Relaxed structures from a DFT study of the Al adatom on Al-terminated D023 Al3Zr(112)

They can include metastable forms and reference structures, such as a clean host or a free molecule. Learned potentials proposed many of the starting structures, and made any amorphous part.

The clean face (23 Al and 7 Zr atoms), relaxed in r2SCAN with the first 12 atoms held:
30
Lattice="5.6591 0 0 0 9.0651 0 0 0 24" pbc="T T F"
Al 1.415 3.091 6.5
Al 4.244 3.091 6.5
Al 0 0.596 7.169
Zr 2.83 0.707 7.206
Al 1.415 7.182 7.844
Al 4.244 7.182 7.844
Zr 2.83 4.593 8.482
Al 0 4.703 8.519
Al 1.415 2.208 9.188
Al 4.244 2.208 9.188
Al 2.83 8.778 9.858
Zr 0 8.889 9.894
Al 1.426 6.306 10.505
Al 4.234 6.306 10.505
Zr 0 3.665 11.168
Al 2.83 3.832 11.221
Al 1.412 1.294 11.938
Al 4.247 1.294 11.938
Al 0 7.931 12.543
Zr 2.83 8.01 12.569
Al 1.409 5.453 13.124
Al 4.25 5.453 13.124
Zr 2.83 2.792 13.868
Al 0 2.786 14.117
Al 1.413 0.414 14.793
Al 4.246 0.414 14.793
Zr 0 7.051 15.168
Al 2.83 7.038 15.393
Al 1.426 4.618 15.662
Al 4.233 4.618 15.662

A slab (46 Al and 14 Zr atoms), relaxed in r2SCAN with the first 24 atoms held:
60
Lattice="5.6591 -9.0651 0 5.6591 9.0651 0 0 0 24" pbc="T T F"
Al 4.244 -5.974 6.5
Al 7.074 -5.974 6.5
Al 4.244 3.091 6.5
Al 7.074 3.091 6.5
Al 5.659 -8.469 7.169
Al 5.659 0.596 7.169
Zr 2.83 0.707 7.206
Zr 8.489 0.707 7.206
Al 1.415 -1.883 7.844
Al 4.244 -1.883 7.844
Al 7.074 -1.883 7.844
Al 9.903 -1.883 7.844
Zr 2.83 -4.473 8.482
Zr 8.489 -4.473 8.482
Al 5.659 -4.362 8.519
Al 5.659 4.703 8.519
Al 1.415 2.208 9.188
Al 4.244 2.208 9.188
Al 7.074 2.208 9.188
Al 9.903 2.208 9.188
Al 2.83 -0.287 9.858
Al 8.489 -0.287 9.858
Zr 5.659 -0.176 9.894
Zr 5.659 8.889 9.894
Al 4.234 -2.757 10.507
Al 7.084 -2.757 10.507
Al 4.234 6.308 10.507
Al 7.084 6.308 10.507
Zr 5.659 -5.401 11.17
Zr 5.659 3.664 11.17
Al 2.83 3.833 11.222
Al 8.489 3.833 11.222
Al 1.411 1.294 11.942
Al 4.248 1.294 11.942
Al 7.07 1.294 11.942
Al 9.907 1.294 11.942
Al 5.659 -1.132 12.546
Al 5.659 7.933 12.546
Zr 2.83 -1.055 12.571
Zr 8.489 -1.055 12.571
Al 4.25 -3.612 13.129
Al 7.068 -3.612 13.129
Al 4.25 5.453 13.129
Al 7.068 5.453 13.129
Zr 2.83 2.794 13.87
Zr 8.489 2.794 13.87
Al 5.659 -6.278 14.117
Al 5.659 2.787 14.117
Al 1.413 0.416 14.795
Al 4.247 0.416 14.795
Al 7.072 0.416 14.795
Al 9.906 0.416 14.795
Zr 5.659 -2.012 15.172
Zr 5.659 7.054 15.172
Al 2.83 -2.021 15.397
Al 8.489 -2.021 15.397
Al 4.232 -4.444 15.663
Al 7.086 -4.444 15.663
Al 4.232 4.621 15.663
Al 7.086 4.621 15.663

A slab (47 Al and 14 Zr atoms), relaxed in r2SCAN with the first 24 atoms held:
61
Lattice="5.6591 -9.0651 0 5.6591 9.0651 0 0 0 24" pbc="T T F"
Al 4.244 -5.974 6.5
Al 7.074 -5.974 6.5
Al 4.244 3.091 6.5
Al 7.074 3.091 6.5
Al 5.659 -8.469 7.169
Al 5.659 0.596 7.169
Zr 2.83 0.707 7.206
Zr 8.489 0.707 7.206
Al 1.415 -1.883 7.844
Al 4.244 -1.883 7.844
Al 7.074 -1.883 7.844
Al 9.903 -1.883 7.844
Zr 2.83 -4.473 8.482
Zr 8.489 -4.473 8.482
Al 5.659 -4.362 8.519
Al 5.659 4.703 8.519
Al 1.415 2.208 9.188
Al 4.244 2.208 9.188
Al 7.074 2.208 9.188
Al 9.903 2.208 9.188
Al 2.83 -0.287 9.858
Al 8.489 -0.287 9.858
Zr 5.659 -0.176 9.894
Zr 5.659 8.889 9.894
Al 4.228 -2.752 10.512
Al 7.082 -2.751 10.507
Al 4.237 6.315 10.508
Al 7.091 6.313 10.512
Zr 5.662 -5.395 11.162
Zr 5.657 3.671 11.162
Al 2.83 3.841 11.198
Al 8.489 3.82 11.202
Al 1.419 1.294 11.913
Al 4.241 1.294 11.913
Al 7.067 1.292 11.944
Al 9.91 1.292 11.943
Al 5.664 -1.129 12.567
Zr 8.489 -1.059 12.558
Al 5.655 7.936 12.567
Zr 2.83 -1.067 12.688
Al 4.334 -3.689 13.106
Al 7.082 -3.606 13.141
Al 6.985 5.377 13.106
Al 4.237 5.459 13.141
Zr 2.83 2.83 13.829
Zr 8.489 2.817 13.866
Al 5.672 -6.26 14.028
Al 5.648 2.805 14.028
Al 1.291 0.534 14.695
Al 4.368 0.532 14.695
Al 7.092 0.417 14.763
Al 9.886 0.416 14.764
Al 2.831 -2.785 15.058
Zr 5.574 -1.978 15.227
Zr 5.746 7.087 15.228
Al 8.49 -2.016 15.381
Al 4.419 -4.675 15.744
Al 7.105 -4.43 15.664
Al 6.902 4.391 15.744
Al 4.215 4.635 15.664
Al 2.827 -0.677 16.396

A slab (47 Al and 14 Zr atoms), relaxed in r2SCAN with the first 24 atoms held:
61
Lattice="5.6591 -9.0651 0 5.6591 9.0651 0 0 0 24" pbc="T T F"
Al 4.244 -5.974 6.5
Al 7.074 -5.974 6.5
Al 4.244 3.091 6.5
Al 7.074 3.091 6.5
Al 5.659 -8.469 7.169
Al 5.659 0.596 7.169
Zr 2.83 0.707 7.206
Zr 8.489 0.707 7.206
Al 1.415 -1.883 7.844
Al 4.244 -1.883 7.844
Al 7.074 -1.883 7.844
Al 9.903 -1.883 7.844
Zr 2.83 -4.473 8.482
Zr 8.489 -4.473 8.482
Al 5.659 -4.362 8.519
Al 5.659 4.703 8.519
Al 1.415 2.208 9.188
Al 4.244 2.208 9.188
Al 7.074 2.208 9.188
Al 9.903 2.208 9.188
Al 2.83 -0.287 9.858
Al 8.489 -0.287 9.858
Zr 5.659 -0.176 9.894
Zr 5.659 8.889 9.894
Al 4.232 -2.76 10.511
Al 7.087 -2.76 10.511
Al 4.236 6.309 10.511
Al 7.083 6.309 10.511
Zr 5.659 3.68 11.128
Zr 5.659 -5.393 11.173
Al 2.823 3.834 11.224
Al 8.496 3.834 11.224
Al 1.407 1.301 11.95
Al 4.242 1.304 11.919
Al 7.077 1.304 11.919
Al 9.911 1.301 11.95
Zr 2.832 -1.055 12.597
Al 5.659 -1.135 12.552
Zr 8.487 -1.055 12.597
Al 5.659 7.945 12.557
Al 4.255 -3.624 13.144
Al 7.064 -3.624 13.143
Al 4.248 5.448 13.149
Al 7.071 5.448 13.149
Al 5.66 2.978 13.811
Zr 2.848 2.791 13.903
Zr 8.47 2.791 13.903
Al 5.659 -6.289 14.119
Al 1.389 0.409 14.794
Al 4.231 0.398 14.767
Al 7.088 0.398 14.767
Al 9.93 0.409 14.794
Zr 5.659 -2.015 15.187
Zr 5.659 7.043 15.177
Al 2.822 -2.041 15.424
Al 8.497 -2.04 15.424
Al 4.25 -4.448 15.68
Al 7.069 -4.448 15.679
Al 4.255 4.597 15.74
Al 7.063 4.596 15.74
Al 5.658 2.197 16.302

A slab (47 Al and 14 Zr atoms), relaxed in r2SCAN with the first 24 atoms held:
61
Lattice="5.6591 -9.0651 0 5.6591 9.0651 0 0 0 24" pbc="T T F"
Al 4.244 -5.974 6.5
Al 7.074 -5.974 6.5
Al 4.244 3.091 6.5
Al 7.074 3.091 6.5
Al 5.659 -8.469 7.169
Al 5.659 0.596 7.169
Zr 2.83 0.707 7.206
Zr 8.489 0.707 7.206
Al 1.415 -1.883 7.844
Al 4.244 -1.883 7.844
Al 7.074 -1.883 7.844
Al 9.903 -1.883 7.844
Zr 2.83 -4.473 8.482
Zr 8.489 -4.473 8.482
Al 5.659 -4.362 8.519
Al 5.659 4.703 8.519
Al 1.415 2.208 9.188
Al 4.244 2.208 9.188
Al 7.074 2.208 9.188
Al 9.903 2.208 9.188
Al 2.83 -0.287 9.858
Al 8.489 -0.287 9.858
Zr 5.659 -0.176 9.894
Zr 5.659 8.889 9.894
Al 4.236 -2.756 10.511
Al 7.082 -2.756 10.511
Al 4.231 6.305 10.511
Al 7.087 6.305 10.51
Zr 5.659 -5.385 11.127
Zr 5.659 3.672 11.174
Al 2.837 3.834 11.223
Al 8.482 3.834 11.224
Al 1.417 1.304 11.919
Al 4.252 1.301 11.949
Al 7.066 1.301 11.95
Al 9.901 1.304 11.919
Zr 2.827 -1.055 12.597
Al 5.659 -1.12 12.557
Zr 8.491 -1.055 12.597
Al 5.659 7.93 12.552
Al 4.248 -3.618 13.149
Al 7.07 -3.618 13.149
Al 4.255 5.441 13.144
Al 7.063 5.441 13.143
Al 5.659 -6.088 13.811
Zr 2.811 2.791 13.902
Zr 8.507 2.791 13.903
Al 5.659 2.776 14.119
Al 1.428 0.398 14.767
Al 4.271 0.409 14.794
Al 7.048 0.409 14.795
Al 9.889 0.398 14.767
Zr 5.659 -2.022 15.177
Zr 5.659 7.05 15.187
Al 2.837 -2.041 15.424
Al 8.481 -2.041 15.424
Al 4.256 -4.468 15.739
Al 7.062 -4.469 15.739
Al 4.249 4.617 15.68
Al 7.069 4.617 15.679
Al 5.659 -6.869 16.301

A slab (47 Al and 14 Zr atoms), relaxed in r2SCAN with the first 24 atoms held:
61
Lattice="5.6591 -9.0651 0 5.6591 9.0651 0 0 0 24" pbc="T T F"
Al 4.244 -5.974 6.5
Al 7.074 -5.974 6.5
Al 4.244 3.091 6.5
Al 7.074 3.091 6.5
Al 5.659 -8.469 7.169
Al 5.659 0.596 7.169
Zr 2.83 0.707 7.206
Zr 8.489 0.707 7.206
Al 1.415 -1.883 7.844
Al 4.244 -1.883 7.844
Al 7.074 -1.883 7.844
Al 9.903 -1.883 7.844
Zr 2.83 -4.473 8.482
Zr 8.489 -4.473 8.482
Al 5.659 -4.362 8.519
Al 5.659 4.703 8.519
Al 1.415 2.208 9.188
Al 4.244 2.208 9.188
Al 7.074 2.208 9.188
Al 9.903 2.208 9.188
Al 2.83 -0.287 9.858
Al 8.489 -0.287 9.858
Zr 5.659 -0.176 9.894
Zr 5.659 8.889 9.894
Al 4.237 -2.755 10.506
Al 7.082 -2.761 10.522
Al 4.236 6.304 10.522
Al 7.082 6.31 10.506
Zr 5.659 -5.395 11.175
Zr 5.658 3.67 11.175
Al 2.829 3.831 11.217
Al 8.488 3.843 11.217
Al 1.405 1.285 11.941
Al 4.254 1.285 11.941
Al 7.064 1.3 11.935
Al 9.912 1.301 11.935
Zr 8.488 -1.047 12.549
Zr 2.829 -1.056 12.575
Al 5.659 -1.144 12.56
Al 5.659 7.921 12.56
Al 4.254 -3.606 13.129
Al 7.064 5.459 13.129
Al 7.081 -3.634 13.16
Al 4.237 5.431 13.161
Zr 2.829 2.773 13.85
Zr 8.488 2.805 13.853
Al 5.664 -6.274 14.115
Al 5.653 2.791 14.114
Al 1.405 0.405 14.79
Al 4.253 0.405 14.79
Al 7.059 0.444 14.767
Al 9.916 0.444 14.768
Zr 5.692 -2.015 15.239
Al 8.488 -1.921 15.212
Zr 5.624 7.05 15.24
Al 2.829 -2.027 15.39
Al 4.228 -4.456 15.648
Al 7.088 4.609 15.649
Al 7.089 -4.486 15.709
Al 4.228 4.58 15.709
Al 8.487 -3.011 17.532

A slab (47 Al and 14 Zr atoms), relaxed in r2SCAN with the first 24 atoms held:
61
Lattice="5.6591 -9.0651 0 5.6591 9.0651 0 0 0 24" pbc="T T F"
Al 4.244 -5.974 6.5
Al 7.074 -5.974 6.5
Al 4.244 3.091 6.5
Al 7.074 3.091 6.5
Al 5.659 -8.469 7.169
Al 5.659 0.596 7.169
Zr 2.83 0.707 7.206
Zr 8.489 0.707 7.206
Al 1.415 -1.883 7.844
Al 4.244 -1.883 7.844
Al 7.074 -1.883 7.844
Al 9.903 -1.883 7.844
Zr 2.83 -4.473 8.482
Zr 8.489 -4.473 8.482
Al 5.659 -4.362 8.519
Al 5.659 4.703 8.519
Al 1.415 2.208 9.188
Al 4.244 2.208 9.188
Al 7.074 2.208 9.188
Al 9.903 2.208 9.188
Al 2.83 -0.287 9.858
Al 8.489 -0.287 9.858
Zr 5.659 -0.176 9.894
Zr 5.659 8.889 9.894
Al 4.233 -2.759 10.511
Al 7.085 -2.759 10.511
Al 4.235 6.307 10.505
Al 7.083 6.307 10.505
Zr 5.659 -5.399 11.176
Zr 5.659 3.67 11.168
Al 2.827 3.826 11.221
Al 8.491 3.826 11.221
Al 1.413 1.297 11.927
Al 4.255 1.297 11.942
Al 7.064 1.297 11.942
Al 9.905 1.297 11.927
Al 5.659 7.903 12.533
Zr 2.825 -1.056 12.575
Al 5.659 -1.121 12.553
Zr 8.493 -1.056 12.576
Al 4.252 -3.614 13.14
Al 7.066 -3.614 13.14
Al 4.247 5.436 13.13
Al 7.071 5.436 13.13
Zr 2.831 2.799 13.877
Zr 8.487 2.798 13.877
Al 5.659 -6.292 14.148
Al 5.659 2.788 14.109
Al 1.48 0.402 14.693
Al 9.838 0.402 14.694
Al 4.271 0.416 14.781
Al 7.047 0.416 14.781
Zr 5.659 -2.018 15.175
Zr 5.659 7.082 15.194
Al 2.841 -2.079 15.358
Al 8.477 -2.08 15.358
Al 4.238 -4.459 15.678
Al 7.08 -4.46 15.678
Al 4.243 4.606 15.679
Al 7.075 4.606 15.679
Al 5.66 -8.875 16.925
